Relaxed structures: P21/c SrBiO3(10-1) on P21/c As2Se3(010)

2 cells of SrBiO3(10-1) on 2 of As2Se3(010), with [101] along [100]; the film is strained by +1.7% and −1.1% in the plane and −0.1% along its normal. The learned potential PET-MAD placed the film on the substrate, for up to three pairs of terminations. DFT then relaxed up to 6 Å on each side of the interface, with the rest of the substrate held and the rest of the film rigid, and the same atoms of each slab alone.

The strained slab of P21/c SrBiO3(10-1) alone (32 Bi, 96 O and 32 Sr atoms), relaxed in r2SCAN+rVV10:
160
Lattice="8.6126 0 0 -0.1093 12.1222 0 0 0 35.84" pbc="T T F"
O 1.563 2.522 6.721
O 1.508 8.583 6.721
O 5.709 2.747 6.835
O 5.654 8.808 6.834
O 7.837 4.925 7.144
O 7.783 10.986 7.144
Sr 7.976 1.495 7.281
Sr 7.921 7.557 7.281
Bi 1.453 4.438 7.425
Bi 1.398 10.498 7.425
Sr 3.656 1.473 7.558
Sr 3.601 7.534 7.558
Bi 5.829 4.573 7.707
Bi 5.775 10.634 7.707
O 3.724 4.923 7.858
O 3.67 10.985 7.858
O 6.029 0.465 8.554
O 5.974 6.526 8.553
O 1.018 0.603 8.923
O 0.963 6.664 8.923
O 1.172 3.73 9.436
O 1.118 9.791 9.436
O 6.096 3.861 9.602
O 6.041 9.922 9.601
O 3.545 2.06 9.92
O 3.49 8.121 9.92
Bi 1.487 1.829 10.494
Bi 5.8 1.829 10.529
Sr 3.596 4.594 10.53
Sr 8.007 5.182 10.452
Bi 1.432 7.89 10.494
Bi 5.745 7.89 10.529
Sr 3.541 10.655 10.53
Sr 7.952 11.243 10.452
O 8.051 1.658 11.11
O 7.996 7.719 11.11
O 1.998 0.111 11.663
O 5.312 5.989 11.735
O 1.943 6.173 11.663
O 5.258 12.05 11.735
O 1.909 2.975 12.212
O 1.854 9.036 12.212
O 5.256 3.101 12.357
O 5.201 9.163 12.357
O 7.787 4.607 12.865
O 7.732 10.668 12.865
Sr 3.614 1.516 13.388
Sr 3.56 7.577 13.388
Sr 7.933 2.113 13.538
Bi 1.442 4.844 13.463
Bi 5.746 4.845 13.462
Sr 7.878 8.175 13.538
Bi 1.387 10.905 13.463
Bi 5.692 10.906 13.462
O 3.703 5.076 14.058
O 3.649 11.137 14.058
O 6.294 0.526 14.571
O 6.239 6.587 14.571
O 1.031 0.655 14.711
O 0.976 6.716 14.711
O 6.171 3.705 15.191
O 6.116 9.767 15.191
O 0.972 3.548 15.322
O 0.918 9.609 15.322
O 3.505 2.065 15.827
O 3.451 8.126 15.827
Sr 7.889 5.147 16.349
Sr 7.834 11.208 16.349
Bi 1.466 1.814 16.43
Bi 5.771 1.814 16.428
Bi 1.412 7.876 16.43
Bi 5.716 7.875 16.428
Sr 3.605 4.545 16.505
Sr 3.551 10.606 16.505
O 8.041 1.557 17.033
O 7.987 7.618 17.033
O 1.957 0.08 17.538
O 1.903 6.141 17.538
O 5.312 5.989 17.668
O 5.258 12.05 17.668
O 1.909 2.975 18.145
O 1.854 9.036 18.145
O 5.256 3.101 18.29
O 5.201 9.163 18.29
O 7.787 4.607 18.798
O 7.732 10.668 18.798
Sr 3.614 1.516 19.321
Sr 3.56 7.577 19.321
Bi 1.442 4.844 19.396
Bi 5.746 4.845 19.395
Bi 1.387 10.905 19.396
Bi 5.692 10.906 19.395
Sr 7.933 2.113 19.471
Sr 7.878 8.175 19.471
O 3.703 5.076 19.991
O 3.649 11.137 19.991
O 6.294 0.526 20.504
O 6.239 6.587 20.504
O 1.031 0.655 20.644
O 0.976 6.716 20.644
O 6.171 3.705 21.124
O 6.116 9.767 21.124
O 0.972 3.548 21.255
O 0.918 9.609 21.255
O 3.505 2.065 21.759
O 3.451 8.126 21.759
Sr 7.889 5.147 22.282
Sr 7.834 11.208 22.282
Bi 1.466 1.814 22.363
Bi 5.771 1.814 22.361
Sr 3.605 4.545 22.438
Bi 1.412 7.876 22.363
Bi 5.716 7.875 22.361
Sr 3.551 10.606 22.438
O 8.041 1.557 22.966
O 7.986 7.618 22.966
O 1.957 0.08 23.471
O 1.903 6.141 23.471
O 5.312 5.989 23.601
O 5.258 12.05 23.601
O 1.909 2.975 24.078
O 1.854 9.036 24.078
O 5.256 3.101 24.223
O 5.201 9.163 24.223
O 7.778 4.679 24.724
O 7.724 10.74 24.724
Sr 3.607 1.545 25.299
Bi 1.391 4.841 25.313
Bi 5.727 4.849 25.346
Sr 3.552 7.606 25.299
Bi 1.337 10.902 25.313
Bi 5.673 10.91 25.346
Sr 7.808 2.143 25.38
Sr 7.753 8.204 25.38
O 3.668 5.084 25.899
O 3.614 11.145 25.899
O 1.134 0.825 26.239
O 1.079 6.886 26.239
O 6.067 0.689 26.392
O 6.012 6.75 26.392
O 6.213 3.637 26.923
O 6.159 9.698 26.923
O 1.161 3.492 27.235
O 1.107 9.553 27.235
O 3.47 1.917 28.04
O 3.415 7.978 28.04
Bi 1.374 1.538 28.144
Bi 1.319 7.599 28.144
Sr 3.535 4.517 28.277
Sr 3.481 10.578 28.277
Bi 5.77 1.404 28.405
Bi 5.715 7.465 28.405
Sr 7.839 4.528 28.565
Sr 7.784 10.589 28.565
O 7.973 1.868 28.736
O 7.918 7.929 28.736
O 1.459 5.753 29.003
O 1.405 11.815 29.003
O 5.616 5.551 29.109
O 5.561 11.612 29.109

The interface (40 As, 32 Bi, 96 O, 60 Se and 32 Sr atoms), relaxed in r2SCAN+rVV10:
260
Lattice="8.6126 0 0 -0.1093 12.1222 0 0 0 61.44" pbc="T T F"
Se 2.314 10.37 6.795
Se 6.62 10.37 6.795
Se 2.379 4.961 6.951
Se 6.686 4.961 6.951
As 3.853 12.05 7.645
As 8.16 12.05 7.645
As 3.94 3.297 7.787
As 8.246 3.297 7.787
Se 0.331 7.639 7.844
Se 4.638 7.639 7.844
Se 2.532 1.573 8.784
Se 6.838 1.573 8.784
As 1.745 9.346 8.878
As 6.052 9.346 8.878
As 1.745 6.024 8.997
As 6.051 6.024 8.997
Se 0.171 11.004 9.703
Se 4.478 11.004 9.703
Se 0.216 4.325 9.879
Se 4.523 4.325 9.879
Se 4.123 7.921 11.779
Se 8.43 7.921 11.779
Se 4.177 1.185 12.064
Se 8.484 1.185 12.064
As 2.615 6.195 12.627
As 6.922 6.195 12.627
As 2.608 2.859 12.845
As 6.914 2.859 12.845
Se 1.806 10.65 12.892
Se 6.112 10.65 12.892
Se 4.013 4.589 13.852
Se 8.32 4.589 13.852
As 0.4 8.92 13.898
As 4.707 8.92 13.898
As 0.517 0.134 14.117
As 4.823 0.134 14.117
Se 1.97 7.246 14.679
Se 6.276 7.246 14.679
Se 2.025 1.86 14.964
Se 6.331 1.86 14.964
Se 2.172 10.262 16.77
Se 6.478 10.262 16.77
Se 2.227 4.877 17.055
Se 6.534 4.877 17.055
As 3.68 11.988 17.618
As 7.987 11.988 17.618
As 3.797 3.203 17.836
As 8.103 3.203 17.836
Se 0.184 7.533 17.883
Se 4.49 7.533 17.883
Se 2.392 1.472 18.843
Se 6.698 1.472 18.843
As 1.589 9.264 18.889
As 5.895 9.264 18.889
As 1.582 5.927 19.108
As 5.888 5.927 19.108
Se 0.02 10.938 19.67
Se 4.326 10.938 19.67
Se 0.074 4.201 19.955
Se 4.38 4.201 19.955
Se 4.123 7.921 21.761
Se 8.43 7.921 21.761
Se 4.177 1.185 22.046
Se 8.484 1.185 22.046
As 2.615 6.195 22.609
As 6.922 6.195 22.609
As 2.608 2.859 22.827
As 6.914 2.859 22.827
Se 1.806 10.65 22.873
Se 6.112 10.65 22.873
Se 4.013 4.589 23.834
Se 8.32 4.589 23.834
As 0.4 8.92 23.88
As 4.707 8.92 23.88
As 0.517 0.134 24.099
As 4.823 0.134 24.099
Se 1.97 7.246 24.661
Se 6.276 7.246 24.661
Se 2.025 1.86 24.946
Se 6.331 1.86 24.946
Se 6.336 10.504 26.574
Se 6.374 4.844 27.14
Se 2.283 10.078 27.109
Se 2.282 4.912 27.162
As 7.802 12.016 27.447
As 3.82 3.079 27.672
As 7.877 3.241 27.765
As 3.743 11.921 27.813
Se -0.042 7.494 28.043
Se 4.438 7.543 28.52
Se 2.372 1.43 28.827
Se 6.563 1.428 28.821
As 1.436 5.91 29.215
As 1.345 9.189 29.168
As 6.186 9.176 29.255
Se -0.06 11.059 29.74
As 5.724 5.962 29.78
Se 4.116 4.125 29.858
Se 4.108 10.598 29.913
Se 0.075 4.097 30.001
O 5.245 3.216 30.816
O 6.391 8.754 30.906
O 4.634 11.471 31.341
O 5.104 5.972 31.53
Bi 0.347 1.862 32.54
Bi 4.713 1.707 32.592
Bi 0.201 7.759 32.631
Bi 4.646 7.899 32.595
O 2.524 1.785 32.712
Sr 6.703 4.474 32.715
Sr 2.677 4.981 32.708
O 2.314 7.384 32.699
Sr 6.755 10.538 32.657
Sr 2.424 11.265 32.873
O 6.841 2.063 33.28
O 0.497 9.754 33.281
O 0.537 3.827 33.363
O 6.611 8.192 33.481
O 4.426 3.601 33.769
O 4.026 9.711 33.927
O 0.619 0.632 34.311
O 4.281 6.491 34.393
O 4.255 0.463 34.477
O 0.354 6.847 34.557
O 6.598 11.082 35.044
O 6.719 4.957 35.103
Sr 2.486 1.982 35.425
Sr 2.443 8.026 35.369
Bi 0.283 4.84 35.547
Sr 6.799 1.456 35.632
Bi 4.669 4.755 35.573
Bi 0.198 10.845 35.587
Bi 4.554 10.825 35.605
Sr 6.718 7.492 35.727
O 2.624 4.556 35.987
O 2.487 10.656 36.123
O 5.085 3.013 36.678
O 5.038 9.108 36.725
O 8.504 2.876 36.799
O 8.449 8.937 36.799
O 5.046 5.923 37.276
O 4.991 11.984 37.276
O 8.393 6.05 37.421
O 8.338 12.111 37.421
O 2.366 1.494 37.929
O 2.311 7.555 37.929
Bi 0.325 1.732 38.526
Bi 4.633 1.731 38.526
Sr 6.751 4.464 38.452
Bi 0.271 7.793 38.526
Bi 4.579 7.792 38.526
Sr 6.697 10.525 38.452
Sr 2.457 5.062 38.601
Sr 2.402 11.123 38.601
O 6.895 1.963 39.121
O 6.84 8.024 39.121
O 0.819 3.474 39.634
O 0.764 9.535 39.634
O 4.168 3.603 39.774
O 4.113 9.664 39.774
O 0.75 0.592 40.255
O 0.695 6.653 40.255
O 4.164 0.435 40.385
O 4.109 6.496 40.385
O 6.642 5.013 40.89
O 6.588 11.074 40.89
Sr 2.468 2.034 41.412
Sr 2.413 8.095 41.412
Bi 0.295 4.762 41.492
Bi 4.603 4.763 41.493
Bi 0.241 10.823 41.492
Bi 4.549 10.824 41.493
Sr 6.797 1.431 41.569
Sr 6.742 7.493 41.569
O 2.566 4.505 42.096
O 2.511 10.566 42.096
O 5.094 3.028 42.601
O 5.04 9.089 42.601
O 8.504 2.876 42.732
O 8.449 8.937 42.732
O 5.046 5.923 43.209
O 4.991 11.984 43.209
O 8.393 6.05 43.354
O 8.338 12.111 43.354
O 2.366 1.494 43.862
O 2.311 7.555 43.862
Sr 6.751 4.464 44.385
Sr 6.697 10.525 44.385
Bi 0.325 1.732 44.459
Bi 4.633 1.731 44.459
Sr 2.457 5.062 44.534
Bi 0.271 7.793 44.459
Bi 4.578 7.792 44.459
Sr 2.402 11.123 44.534
O 6.895 1.963 45.054
O 6.84 8.024 45.054
O 0.819 3.474 45.567
O 0.764 9.535 45.567
O 4.168 3.603 45.707
O 4.113 9.664 45.707
O 0.75 0.592 46.188
O 0.695 6.653 46.188
O 4.164 0.435 46.318
O 4.109 6.496 46.318
O 6.642 5.013 46.823
O 6.588 11.074 46.823
Sr 2.468 2.034 47.345
Sr 2.413 8.095 47.345
Bi 0.295 4.762 47.425
Bi 4.603 4.763 47.426
Bi 0.241 10.823 47.425
Bi 4.549 10.824 47.426
Sr 6.797 1.431 47.502
Sr 6.742 7.493 47.502
O 2.566 4.505 48.029
O 2.511 10.566 48.029
O 5.094 3.028 48.534
O 5.039 9.089 48.534
O 8.504 2.876 48.665
O 8.449 8.937 48.665
O 5.046 5.923 49.142
O 4.991 11.984 49.142
O 8.393 6.05 49.287
O 8.338 12.111 49.287
O 2.372 1.567 49.807
O 2.317 7.628 49.807
Sr 6.786 4.47 50.32
Sr 6.732 10.531 50.32
Bi 0.328 1.72 50.371
Bi 4.648 1.801 50.425
Bi 0.273 7.781 50.371
Bi 4.593 7.862 50.425
Sr 2.417 5.032 50.485
Sr 2.362 11.093 50.485
O 6.88 1.878 50.948
O 6.825 7.939 50.948
O 0.528 3.642 51.31
O 0.473 9.703 51.31
O 4.488 3.908 51.357
O 4.434 9.969 51.357
O 0.827 0.504 51.981
O 0.772 6.565 51.981
O 6.891 4.89 52.752
O 6.836 10.951 52.752
O 4.419 0.573 52.946
O 4.364 6.634 52.946
O 2.408 4.208 53.322
Bi 0.294 4.511 53.297
Bi 4.575 4.596 53.335
O 2.354 10.27 53.322
Bi 0.24 10.572 53.297
Bi 4.521 10.657 53.335
Sr 7.04 1.216 53.377
Sr 6.985 7.277 53.377
Sr 2.065 1.513 53.816
Sr 2.01 7.574 53.816
O 0.019 2.762 54.219
O -0.036 8.823 54.219
O 0.267 6.039 54.602
O 0.213 12.1 54.602

The strained slab of P21/c SrBiO3(10-1) alone (32 Bi, 96 O and 32 Sr atoms), relaxed in r2SCAN+rVV10:
160
Lattice="8.6126 0 0 -0.1093 12.1222 0 0 0 38.4" pbc="T T F"
O 4.636 3.002 7.58
O 4.58 9.063 7.58
O 4.87 5.793 7.972
O 4.816 11.854 7.973
Sr 2.852 4.498 8.372
Sr 2.798 10.56 8.372
Bi 0.307 1.554 8.84
Sr 6.508 4.259 8.803
Bi 0.253 7.615 8.84
Sr 6.453 10.32 8.803
O 2.5 1.189 8.877
Bi 4.615 1.478 8.884
O 2.445 7.249 8.877
Bi 4.56 7.538 8.884
O 0.518 3.596 9.167
O 0.463 9.657 9.167
O 6.642 1.876 9.425
O 6.587 7.936 9.425
O 4.126 3.523 10.219
O 4.072 9.584 10.22
O 0.416 0.895 10.819
O 0.361 6.956 10.819
O 4.414 0.642 10.88
O 4.36 6.704 10.88
O 6.656 4.923 11.221
O 6.601 10.984 11.221
Sr 2.477 2.022 11.685
Sr 2.422 8.082 11.685
Bi 4.593 4.775 11.815
Bi 0.256 4.874 11.768
Bi 4.538 10.836 11.815
Bi 0.202 10.935 11.768
Sr 6.729 1.483 11.871
Sr 6.674 7.544 11.871
O 2.543 4.637 12.363
O 2.488 10.698 12.363
O 8.509 2.89 13.01
O 5.101 3.097 12.993
O 8.454 8.952 13.01
O 5.046 9.158 12.993
O 5.05 5.938 13.487
O 4.996 11.999 13.487
O 8.452 0.004 13.632
O 8.397 6.065 13.632
O 2.37 1.509 14.14
O 2.315 7.57 14.14
Bi 0.33 1.747 14.737
Bi 4.638 1.746 14.737
Sr 6.756 4.479 14.663
Bi 0.275 7.808 14.737
Bi 4.583 7.807 14.737
Sr 6.701 10.54 14.663
Sr 2.462 5.077 14.812
Sr 2.407 11.138 14.812
O 6.899 1.978 15.332
O 6.845 8.04 15.332
O 0.823 3.489 15.845
O 0.768 9.55 15.845
O 4.173 3.618 15.985
O 4.118 9.679 15.985
O 0.754 0.607 16.466
O 0.7 6.668 16.466
O 4.168 0.45 16.596
O 4.114 6.511 16.596
O 6.647 5.028 17.101
O 6.592 11.089 17.101
Sr 2.472 2.049 17.623
Sr 2.418 8.11 17.623
Bi 0.3 4.777 17.703
Bi 4.608 4.778 17.704
Bi 0.245 10.838 17.703
Bi 4.553 10.839 17.704
Sr 6.801 1.446 17.779
Sr 6.747 7.508 17.779
O 2.57 4.52 18.307
O 2.515 10.581 18.307
O 5.099 3.043 18.812
O 5.044 9.104 18.812
O 8.509 2.89 18.943
O 8.454 8.952 18.943
O 5.05 5.938 19.42
O 4.996 11.999 19.42
O 8.452 0.004 19.565
O 8.397 6.065 19.565
O 2.37 1.509 20.073
O 2.315 7.57 20.073
Sr 6.756 4.479 20.596
Sr 6.701 10.54 20.596
Bi 0.33 1.747 20.67
Bi 4.638 1.746 20.67
Sr 2.462 5.077 20.745
Bi 0.275 7.808 20.67
Bi 4.583 7.807 20.67
Sr 2.407 11.138 20.745
O 6.899 1.978 21.265
O 6.845 8.04 21.265
O 0.823 3.489 21.778
O 0.768 9.55 21.778
O 4.173 3.618 21.918
O 4.118 9.679 21.918
O 0.754 0.607 22.399
O 0.7 6.668 22.399
O 4.168 0.45 22.529
O 4.114 6.511 22.529
O 6.647 5.028 23.034
O 6.592 11.089 23.034
Sr 2.472 2.049 23.556
Bi 0.3 4.777 23.636
Bi 4.608 4.778 23.637
Sr 2.418 8.11 23.556
Bi 0.245 10.838 23.636
Bi 4.553 10.839 23.637
Sr 6.801 1.446 23.712
Sr 6.747 7.508 23.712
O 2.57 4.52 24.24
O 2.515 10.581 24.24
O 5.099 3.043 24.745
O 5.044 9.104 24.745
O 8.508 2.89 24.876
O 8.454 8.952 24.876
O 5.05 5.938 25.353
O 4.995 11.999 25.353
O 8.452 0.004 25.497
O 8.397 6.065 25.497
O 2.377 1.582 26.018
O 2.322 7.643 26.018
Sr 6.791 4.485 26.531
Sr 6.736 10.546 26.531
Bi 0.332 1.735 26.582
Bi 4.652 1.816 26.636
Bi 0.277 7.796 26.582
Bi 4.598 7.877 26.636
Sr 2.421 5.047 26.696
Sr 2.367 11.108 26.696
O 6.885 1.893 27.159
O 6.83 7.954 27.159
O 0.532 3.657 27.521
O 0.478 9.718 27.521
O 4.493 3.923 27.567
O 4.438 9.984 27.567
O 0.832 0.519 28.192
O 0.777 6.58 28.192
O 6.895 4.905 28.962
O 6.841 10.966 28.962
O 4.423 0.588 29.157
O 4.369 6.649 29.157
O 2.413 4.223 29.532
Bi 0.299 4.526 29.508
Bi 4.58 4.611 29.545
O 2.358 10.285 29.532
Bi 0.244 10.587 29.508
Bi 4.525 10.672 29.545
Sr 7.044 1.23 29.587
Sr 6.989 7.292 29.587
Sr 2.069 1.528 30.027
Sr 2.015 7.589 30.027
O 0.024 2.777 30.43
O -0.031 8.838 30.43
O 0.272 6.054 30.813
O 0.217 12.115 30.813
